Relaxed structures from a DFT study of the reaction SiH3(g) + Cl* → SiH3Cl(g) (abstraction by a radical) at a surface Si atom on Cl-covered Si(111)

They can include metastable forms, forms that only their symmetry keeps from distorting, and reference structures, such as a clean host or a free molecule. Many lattices were held, and may come from another functional. Learned potentials proposed many of the starting structures, and made any amorphous part.

A slab (9 Cl, 12 H and 73 Si atoms, net moment 1 μB), relaxed in r2SCAN+rVV10 with the first 27 atoms held:
94
Lattice="11.5311 0 0 -5.7655 9.9862 0 0 0 32.5" pbc="T T F"
H 0 0 6
H 3.844 0 6
H 7.687 0 6
H -1.922 3.329 6
H 1.922 3.329 6
H 5.765 3.329 6
H -3.844 6.657 6
H 0 6.657 6
H 3.844 6.657 6
Si 0 0 7.49
Si 3.844 0 7.49
Si 7.687 0 7.49
Si -1.922 3.329 7.49
Si 1.922 3.329 7.49
Si 5.765 3.329 7.49
Si -3.844 6.657 7.49
Si 0 6.657 7.49
Si 3.844 6.657 7.49
Si 0 2.219 8.275
Si 3.844 2.219 8.275
Si 7.687 2.219 8.275
Si -1.922 5.548 8.275
Si 1.922 5.548 8.275
Si 5.766 5.548 8.275
Si -3.844 8.877 8.275
Si 0 8.877 8.275
Si 3.844 8.877 8.275
Si 0.001 2.218 10.622
Si 3.845 2.219 10.623
Si 7.688 2.219 10.623
Si -1.921 5.547 10.622
Si 1.923 5.547 10.622
Si 5.766 5.547 10.623
Si -3.843 8.876 10.622
Si 0.001 8.877 10.622
Si 3.845 8.876 10.623
Si 1.923 1.108 11.406
Si 5.767 1.109 11.407
Si 9.611 1.109 11.406
Si 0.001 4.437 11.405
Si 3.845 4.438 11.407
Si 7.689 4.438 11.407
Si -1.921 7.766 11.405
Si 1.923 7.767 11.406
Si 5.767 7.766 11.406
Si 1.927 1.107 13.756
Si 5.77 1.108 13.758
Si 9.613 1.108 13.757
Si 0.003 4.436 13.756
Si 3.846 4.437 13.757
Si 7.692 4.436 13.758
Si -1.919 7.765 13.756
Si 1.925 7.766 13.756
Si 5.77 7.765 13.757
Si -1.917 3.326 14.543
Si 1.926 3.326 14.54
Si 5.77 3.327 14.542
Si -3.839 6.655 14.543
Si 0.003 6.655 14.54
Si 3.848 6.656 14.541
Si -5.761 9.984 14.542
Si -1.917 9.983 14.54
Si 1.926 9.984 14.543
Si -1.918 3.327 16.898
Si 1.926 3.326 16.894
Si 5.77 3.327 16.897
Si -3.839 6.656 16.898
Si 0.004 6.655 16.894
Si 3.848 6.656 16.895
Si -5.762 9.984 16.897
Si -1.917 9.983 16.895
Si 1.926 9.984 16.898
Si 0.006 2.217 17.666
Si 3.849 2.216 17.661
Si 7.692 2.217 17.667
Si -1.916 5.546 17.666
Si 1.927 5.545 17.66
Si 5.77 5.546 17.666
Si -3.839 8.875 17.666
Si 0.005 8.873 17.665
Si 3.848 8.874 17.666
Cl 0.01 2.221 19.726
Cl 3.849 2.211 19.723
Cl 7.689 2.217 19.728
Cl -1.916 5.547 19.727
Cl 1.924 5.539 19.724
Cl 5.764 5.548 19.727
Cl -3.838 8.88 19.727
Cl 0.004 8.872 19.726
Cl 3.848 8.87 19.726
H 1.994 2.603 22.391
H 3.979 4.037 22.51
Si 2.552 3.886 22.881
H 2.346 4.049 24.341

A slab (9 Cl, 12 H and 73 Si atoms, net moment 1 μB), relaxed in r2SCAN+rVV10 with the first 27 atoms held:
94
Lattice="11.5311 0 0 -5.7655 9.9862 0 0 0 32.5" pbc="T T F"
H 0 0 6
H 3.844 0 6
H 7.687 0 6
H -1.922 3.329 6
H 1.922 3.329 6
H 5.765 3.329 6
H -3.844 6.657 6
H 0 6.657 6
H 3.844 6.657 6
Si 0 0 7.49
Si 3.844 0 7.49
Si 7.687 0 7.49
Si -1.922 3.329 7.49
Si 1.922 3.329 7.49
Si 5.765 3.329 7.49
Si -3.844 6.657 7.49
Si 0 6.657 7.49
Si 3.844 6.657 7.49
Si 0 2.219 8.275
Si 3.844 2.219 8.275
Si 7.687 2.219 8.275
Si -1.922 5.548 8.275
Si 1.922 5.548 8.275
Si 5.766 5.548 8.275
Si -3.844 8.877 8.275
Si 0 8.877 8.275
Si 3.844 8.877 8.275
Si 0 2.219 10.622
Si 3.845 2.219 10.623
Si 7.688 2.219 10.623
Si -1.922 5.547 10.622
Si 1.923 5.547 10.622
Si 5.766 5.547 10.623
Si -3.843 8.876 10.622
Si 0 8.876 10.622
Si 3.844 8.876 10.623
Si 1.923 1.108 11.405
Si 5.767 1.108 11.407
Si 9.61 1.109 11.406
Si 0.001 4.437 11.405
Si 3.845 4.438 11.407
Si 7.689 4.437 11.408
Si -1.921 7.766 11.405
Si 1.923 7.766 11.405
Si 5.767 7.766 11.405
Si 1.925 1.106 13.756
Si 5.768 1.107 13.758
Si 9.612 1.107 13.757
Si 0.002 4.436 13.756
Si 3.846 4.436 13.757
Si 7.69 4.436 13.758
Si -1.921 7.764 13.755
Si 1.924 7.765 13.756
Si 5.768 7.764 13.756
Si -1.919 3.326 14.543
Si 1.925 3.325 14.54
Si 5.768 3.326 14.542
Si -3.841 6.655 14.544
Si 0.002 6.655 14.539
Si 3.846 6.655 14.541
Si -5.762 9.983 14.541
Si -1.918 9.982 14.54
Si 1.925 9.983 14.543
Si -1.919 3.325 16.898
Si 1.925 3.326 16.893
Si 5.769 3.325 16.897
Si 0.001 6.654 16.893
Si 3.846 6.654 16.895
Si 7.688 6.654 16.899
Si -5.762 9.983 16.896
Si -1.919 9.982 16.894
Si 1.925 9.982 16.898
Si 0.005 2.216 17.665
Si 3.847 2.214 17.662
Si 7.691 2.215 17.668
Si -1.919 5.545 17.666
Si 1.924 5.545 17.659
Si 5.767 5.544 17.669
Si -3.84 8.874 17.666
Si 0.003 8.872 17.665
Si 3.848 8.872 17.666
Cl 0.012 2.22 19.726
Cl 3.852 2.207 19.724
Cl 7.694 2.212 19.729
Cl -1.92 5.544 19.727
Cl 1.923 5.536 19.724
Cl 5.76 5.538 19.73
Cl -3.837 8.875 19.726
Cl 0.004 8.868 19.725
Cl 3.85 8.867 19.726
H 2.079 2.717 22.47
H 4.158 4.01 22.523
Si 2.723 3.982 22.898
H 2.535 4.224 24.349

A slab (9 Cl, 12 H and 73 Si atoms, net moment 1 μB), relaxed in r2SCAN+rVV10 with the first 27 atoms held:
94
Lattice="11.5311 0 0 -5.7655 9.9862 0 0 0 32.5" pbc="T T F"
H 0 0 6
H 3.844 0 6
H 7.687 0 6
H -1.922 3.329 6
H 1.922 3.329 6
H 5.765 3.329 6
H -3.844 6.657 6
H 0 6.657 6
H 3.844 6.657 6
Si 0 0 7.49
Si 3.844 0 7.49
Si 7.687 0 7.49
Si -1.922 3.329 7.49
Si 1.922 3.329 7.49
Si 5.765 3.329 7.49
Si -3.844 6.657 7.49
Si 0 6.657 7.49
Si 3.844 6.657 7.49
Si 0 2.219 8.275
Si 3.844 2.219 8.275
Si 7.687 2.219 8.275
Si -1.922 5.548 8.275
Si 1.922 5.548 8.275
Si 5.766 5.548 8.275
Si -3.844 8.877 8.275
Si 0 8.877 8.275
Si 3.844 8.877 8.275
Si 0.001 2.218 10.623
Si 3.845 2.219 10.623
Si 7.688 2.218 10.624
Si -1.921 5.546 10.623
Si 1.922 5.547 10.623
Si 5.766 5.547 10.623
Si -3.842 8.875 10.617
Si 0.001 8.876 10.623
Si 3.845 8.875 10.623
Si 1.924 1.105 11.403
Si 5.767 1.107 11.408
Si 9.611 1.108 11.407
Si 0.002 4.437 11.409
Si 3.844 4.437 11.409
Si 7.689 4.437 11.408
Si -1.922 7.766 11.403
Si 1.923 7.765 11.409
Si 5.77 7.767 11.403
Si 1.925 1.103 13.753
Si 5.769 1.105 13.759
Si 9.612 1.106 13.759
Si 0.006 4.436 13.761
Si 3.845 4.437 13.76
Si 7.692 4.436 13.759
Si -1.921 7.763 13.752
Si 1.924 7.761 13.761
Si 5.771 7.765 13.753
Si -1.917 3.325 14.543
Si 1.926 3.319 14.54
Si 5.769 3.325 14.539
Si -3.84 6.655 14.543
Si -0.001 6.656 14.542
Si 3.852 6.657 14.541
Si -5.761 9.982 14.543
Si -1.919 9.98 14.541
Si 1.926 9.981 14.542
Si -1.918 3.325 16.899
Si 1.925 3.328 16.897
Si 5.77 3.325 16.894
Si 0.009 6.648 16.898
Si -3.839 6.652 16.901
Si 3.843 6.651 16.897
Si -5.763 9.982 16.901
Si -1.916 9.978 16.898
Si 1.925 9.981 16.898
Si 1.928 5.541 17.616
Si 0.007 2.217 17.665
Si 3.847 2.215 17.654
Si 7.691 2.214 17.664
Si -1.913 5.544 17.667
Si 5.765 5.544 17.663
Si -3.84 8.872 17.667
Si 0.007 8.865 17.665
Si 3.846 8.868 17.667
Cl 0.022 2.242 19.73
Cl 3.84 2.227 19.722
Cl 7.687 2.217 19.727
Cl -1.894 5.546 19.729
Cl 5.735 5.54 19.728
Cl 0.02 8.845 19.728
Cl -3.84 8.874 19.73
Cl 3.83 8.851 19.729
Cl 1.786 5.731 21.091
H 1.926 3.076 22.227
H 4.021 4.312 22.253
Si 2.559 4.391 22.45
H 2.245 4.896 23.803

A slab (9 Cl, 12 H and 73 Si atoms, net moment 1 μB), relaxed in r2SCAN+rVV10 with the first 27 atoms held:
94
Lattice="11.5311 0 0 -5.7655 9.9862 0 0 0 32.5" pbc="T T F"
H 0 0 6
H 3.844 0 6
H 7.687 0 6
H -1.922 3.329 6
H 1.922 3.329 6
H 5.765 3.329 6
H -3.844 6.657 6
H 0 6.657 6
H 3.844 6.657 6
Si 0 0 7.49
Si 3.844 0 7.49
Si 7.687 0 7.49
Si -1.922 3.329 7.49
Si 1.922 3.329 7.49
Si 5.765 3.329 7.49
Si -3.844 6.657 7.49
Si 0 6.657 7.49
Si 3.844 6.657 7.49
Si 0 2.219 8.275
Si 3.844 2.219 8.275
Si 7.687 2.219 8.275
Si -1.922 5.548 8.275
Si 1.922 5.548 8.275
Si 5.766 5.548 8.275
Si -3.844 8.877 8.275
Si 0 8.877 8.275
Si 3.844 8.877 8.275
Si 0.002 2.218 10.623
Si 3.844 2.218 10.623
Si 7.688 2.218 10.624
Si -1.921 5.546 10.622
Si 1.923 5.547 10.623
Si 5.766 5.547 10.623
Si -3.842 8.875 10.616
Si 0.001 8.876 10.622
Si 3.845 8.875 10.623
Si 1.924 1.104 11.402
Si 5.767 1.107 11.407
Si 9.611 1.108 11.406
Si 0.002 4.436 11.408
Si 3.845 4.437 11.408
Si 7.689 4.437 11.408
Si -1.923 7.766 11.402
Si 1.923 7.765 11.407
Si 5.77 7.767 11.402
Si 1.926 1.103 13.752
Si 5.769 1.106 13.759
Si 9.613 1.107 13.758
Si 0.005 4.436 13.759
Si 3.845 4.437 13.76
Si 7.692 4.436 13.759
Si -1.922 7.765 13.752
Si 1.925 7.762 13.759
Si 5.772 7.766 13.752
Si -1.917 3.326 14.542
Si 1.926 3.32 14.538
Si 5.769 3.326 14.54
Si -3.84 6.655 14.544
Si -0.001 6.657 14.538
Si 3.852 6.657 14.538
Si -5.76 9.983 14.542
Si -1.918 9.981 14.542
Si 1.926 9.982 14.541
Si -1.918 3.326 16.897
Si 1.925 3.331 16.893
Si 5.77 3.327 16.895
Si -3.84 6.654 16.902
Si 0.008 6.65 16.894
Si 3.842 6.652 16.894
Si -5.762 9.984 16.9
Si -1.916 9.981 16.899
Si 1.926 9.983 16.896
Si 1.927 5.543 17.614
Si 0.008 2.219 17.662
Si 3.846 2.218 17.655
Si 7.692 2.215 17.664
Si -1.913 5.545 17.664
Si 5.763 5.545 17.663
Si -3.84 8.874 17.668
Si 0.008 8.866 17.663
Si 3.847 8.868 17.664
Cl 0.025 2.244 19.727
Cl 3.837 2.232 19.722
Cl 7.691 2.214 19.728
Cl -1.889 5.544 19.727
Cl 5.729 5.539 19.727
Cl 0.026 8.838 19.726
Cl 3.833 8.844 19.727
Cl -3.837 8.875 19.731
Cl 1.817 5.682 21.115
H 1.965 3.045 22.293
H 4.059 4.282 22.284
Si 2.599 4.364 22.489
H 2.294 4.889 23.836

A slab (9 Cl, 12 H and 73 Si atoms, net moment 1 μB), relaxed in r2SCAN+rVV10 with the first 27 atoms held:
94
Lattice="11.5311 0 0 -5.7655 9.9862 0 0 0 32.5" pbc="T T F"
H 0 0 6
H 3.844 0 6
H 7.687 0 6
H -1.922 3.329 6
H 1.922 3.329 6
H 5.765 3.329 6
H -3.844 6.657 6
H 0 6.657 6
H 3.844 6.657 6
Si 0 0 7.49
Si 3.844 0 7.49
Si 7.687 0 7.49
Si -1.922 3.329 7.49
Si 1.922 3.329 7.49
Si 5.765 3.329 7.49
Si -3.844 6.657 7.49
Si 0 6.657 7.49
Si 3.844 6.657 7.49
Si 0 2.219 8.275
Si 3.844 2.219 8.275
Si 7.687 2.219 8.275
Si -1.922 5.548 8.275
Si 1.922 5.548 8.275
Si 5.766 5.548 8.275
Si -3.844 8.877 8.275
Si 0 8.877 8.275
Si 3.844 8.877 8.275
Si 0.001 2.219 10.623
Si 3.844 2.22 10.624
Si 7.688 2.219 10.624
Si -1.921 5.547 10.623
Si 1.923 5.548 10.623
Si 5.766 5.548 10.624
Si -3.842 8.876 10.62
Si 0.001 8.877 10.623
Si 3.845 8.876 10.623
Si 1.923 1.107 11.404
Si 5.766 1.109 11.407
Si 9.611 1.109 11.406
Si 0.001 4.438 11.408
Si 3.844 4.438 11.41
Si 7.689 4.438 11.408
Si -1.922 7.767 11.404
Si 1.923 7.767 11.408
Si 5.769 7.767 11.404
Si 1.923 1.106 13.753
Si 5.767 1.108 13.758
Si 9.612 1.108 13.757
Si 0.004 4.437 13.76
Si 3.844 4.439 13.761
Si 7.69 4.438 13.759
Si -1.922 7.767 13.753
Si 1.925 7.764 13.76
Si 5.77 7.767 13.754
Si -1.919 3.327 14.542
Si 1.925 3.322 14.541
Si 5.768 3.328 14.541
Si -3.841 6.657 14.543
Si -0.002 6.658 14.539
Si 3.851 6.659 14.542
Si -5.763 9.984 14.543
Si -1.921 9.984 14.541
Si 1.924 9.984 14.54
Si 0 0 16.901
Si 3.842 0.001 16.897
Si 7.689 0 16.895
Si -1.92 3.327 16.897
Si 1.923 3.334 16.898
Si 5.767 3.328 16.896
Si -3.843 6.656 16.9
Si 0.005 6.653 16.897
Si 3.841 6.653 16.896
Si 1.925 5.549 17.616
Si 0.005 2.222 17.665
Si 3.843 2.222 17.663
Si 7.689 2.218 17.665
Si -1.917 5.546 17.663
Si 5.764 5.547 17.664
Si -3.844 8.876 17.667
Si 0.001 8.873 17.654
Si 3.842 8.871 17.662
Cl 0.016 2.244 19.728
Cl 3.835 2.24 19.726
Cl 7.692 2.214 19.729
Cl -1.887 5.546 19.728
Cl 5.751 5.544 19.725
Cl 3.822 8.849 19.727
Cl -3.844 8.878 19.73
Cl 0.006 8.86 19.722
Cl 2.108 5.34 21.094
H -0.121 6.795 22.211
H 2.002 7.981 22.265
Si 1.331 6.68 22.45
H 1.597 6.15 23.803

A slab (8 Cl, 9 H and 72 Si atoms, net moment 1 μB), relaxed in r2SCAN+rVV10 with the first 27 atoms held:
89
Lattice="11.5311 0 0 -5.7655 9.9862 0 0 0 32.5" pbc="T T F"
H 0 0 6
H 3.844 0 6
H 7.687 0 6
H -1.922 3.329 6
H 1.922 3.329 6
H 5.765 3.329 6
H -3.844 6.657 6
H 0 6.657 6
H 3.844 6.657 6
Si 0 0 7.49
Si 3.844 0 7.49
Si 7.687 0 7.49
Si -1.922 3.329 7.49
Si 1.922 3.329 7.49
Si 5.765 3.329 7.49
Si -3.844 6.657 7.49
Si 0 6.657 7.49
Si 3.844 6.657 7.49
Si 0 2.219 8.275
Si 3.844 2.219 8.275
Si 7.687 2.219 8.275
Si -1.922 5.548 8.275
Si 1.922 5.548 8.275
Si 5.766 5.548 8.275
Si -3.844 8.877 8.275
Si 0 8.877 8.275
Si 3.844 8.877 8.275
Si 0.001 2.217 10.623
Si 3.845 2.217 10.623
Si 7.688 2.218 10.623
Si -1.921 5.546 10.623
Si 1.923 5.546 10.623
Si 5.766 5.547 10.623
Si -3.842 8.874 10.619
Si 0.001 8.876 10.623
Si 3.845 8.875 10.622
Si 1.924 1.105 11.403
Si 5.767 1.108 11.407
Si 9.611 1.108 11.406
Si 0.002 4.436 11.407
Si 3.845 4.436 11.408
Si 7.689 4.437 11.407
Si -1.92 7.766 11.404
Si 1.924 7.765 11.407
Si 5.768 7.766 11.403
Si 1.926 1.103 13.753
Si 5.769 1.106 13.757
Si 9.614 1.106 13.757
Si 0.005 4.436 13.759
Si 3.846 4.436 13.759
Si 7.692 4.435 13.758
Si -1.921 7.765 13.754
Si 1.926 7.763 13.759
Si 5.772 7.765 13.754
Si -1.917 3.325 14.541
Si 1.926 3.321 14.539
Si 5.77 3.326 14.54
Si -3.839 6.654 14.542
Si 0.001 6.656 14.539
Si 3.851 6.656 14.539
Si -5.76 9.982 14.542
Si -1.917 9.982 14.542
Si 1.926 9.983 14.54
Si -1.917 3.324 16.895
Si 1.927 3.329 16.896
Si 5.771 3.324 16.895
Si -3.838 6.653 16.899
Si 0.008 6.65 16.897
Si 3.845 6.65 16.896
Si -5.761 9.982 16.898
Si -1.916 9.982 16.899
Si 1.927 9.981 16.895
Si 1.927 5.543 17.621
Si 0.008 2.217 17.662
Si 3.848 2.218 17.662
Si 7.693 2.213 17.664
Si -1.913 5.543 17.663
Si 5.768 5.544 17.661
Si -3.838 8.873 17.667
Si 0.007 8.869 17.663
Si 3.849 8.868 17.662
Cl 0.021 2.238 19.725
Cl 3.836 2.236 19.725
Cl 7.697 2.213 19.725
Cl -1.889 5.544 19.726
Cl 5.746 5.544 19.724
Cl -3.842 8.874 19.728
Cl 0.02 8.851 19.725
Cl 3.84 8.851 19.724
